Relaxed structures from a DFT study of gaseous La(SiH3)3; name: tris(silyl)lanthanum

They can include metastable forms and fragments. An ion may have rearranged or come apart. Learned potentials proposed many of the starting structures.

The neutral form of La(SiH3)3 (9 H, 1 La and 3 Si atoms, singlet), relaxed in ωB97X-D3(BJ):
13
pbc="F F F"
La 0.007 0.282 -0.031
Si 0.939 -0.942 -2.591
H 2.053 -1.942 -2.499
H 1.467 0.117 -3.522
H -0.132 -1.625 -3.39
Si -2.74 1.002 0.216
H -3.399 1.55 1.443
H -3.68 1.311 -0.906
H -1.64 2.118 -0.028
Si 1.542 -0.398 2.44
H 2.266 0.814 2.961
H 0.703 -0.847 3.601
H 2.613 -1.439 2.308

The cation of La(SiH3)3 (9 H, 1 La and 3 Si atoms, charge +1, doublet), relaxed in ωB97X-D3(BJ):
13
pbc="F F F"
La 1.306 1.556 -0.662
Si 0.489 -0.939 -1.601
H 1.277 -2.186 -1.42
H 1.444 -0.034 -2.478
H -0.671 -1.199 -2.492
Si -1.402 0.795 0.547
H -2.094 1.798 1.396
H -2.347 -0.153 -0.076
H -0.945 1.683 -0.658
Si 0.354 -0.191 1.669
H 0.468 0.321 3.058
H 0.37 -1.666 1.618
H 1.752 0.217 1.097

The anion of La(SiH3)3 (9 H, 1 La and 3 Si atoms, charge -1, doublet), relaxed in ωB97X-D3(BJ):
13
pbc="F F F"
La -0.2 0.113 0.005
Si 1.021 -0.868 -2.646
H 1.515 -2.299 -2.654
H 2.254 -0.132 -3.128
H 0.165 -0.847 -3.894
Si -2.999 0.839 0.271
H -3.666 1.46 1.476
H -3.964 1.222 -0.827
H -1.917 1.97 0.015
Si 1.632 -0.29 2.446
H 2.899 0.539 2.486
H 1.068 -0.023 3.825
H 2.191 -1.685 2.624

The neutral form of La(SiH3)2 (6 H, 1 La and 2 Si atoms, doublet), relaxed in ωB97X-D3(BJ):
9
pbc="F F F"
La 0.848 -0.032 0.873
Si -1.683 1.018 1.501
H -1.914 1.415 2.935
H -1.397 -0.52 1.727
H -3.059 0.961 0.925
Si 1.505 -1.009 -1.682
H 0.978 -0.865 -3.071
H 1.799 0.502 -1.323
H 2.923 -1.471 -1.884

The cation of La(SiH3)2 (6 H, 1 La and 2 Si atoms, charge +1, singlet), relaxed in ωB97X-D3(BJ):
9
pbc="F F F"
La 0.94 -0.005 0.957
Si -1.476 1.111 1.139
H -0.874 0.58 2.481
H -1.349 -0.354 0.591
H -2.916 1.343 1.377
Si 1.151 -1.104 -1.464
H 1.4 -1.336 -2.902
H 0.629 0.37 -1.336
H 2.495 -0.605 -0.843

The anion of La(SiH3)2 (6 H, 1 La and 2 Si atoms, charge -1, singlet), relaxed in ωB97X-D3(BJ):
9
pbc="F F F"
La -0.353 0.083 -0.366
Si -2.143 0.933 1.526
H -0.75 1.669 1.482
H -1.428 -0.445 1.793
H -2.518 1.262 2.95
Si 1.407 -0.756 -2.29
H 2.743 -1.313 -2.718
H 1.928 0.324 -1.268
H 1.112 -1.757 -1.109
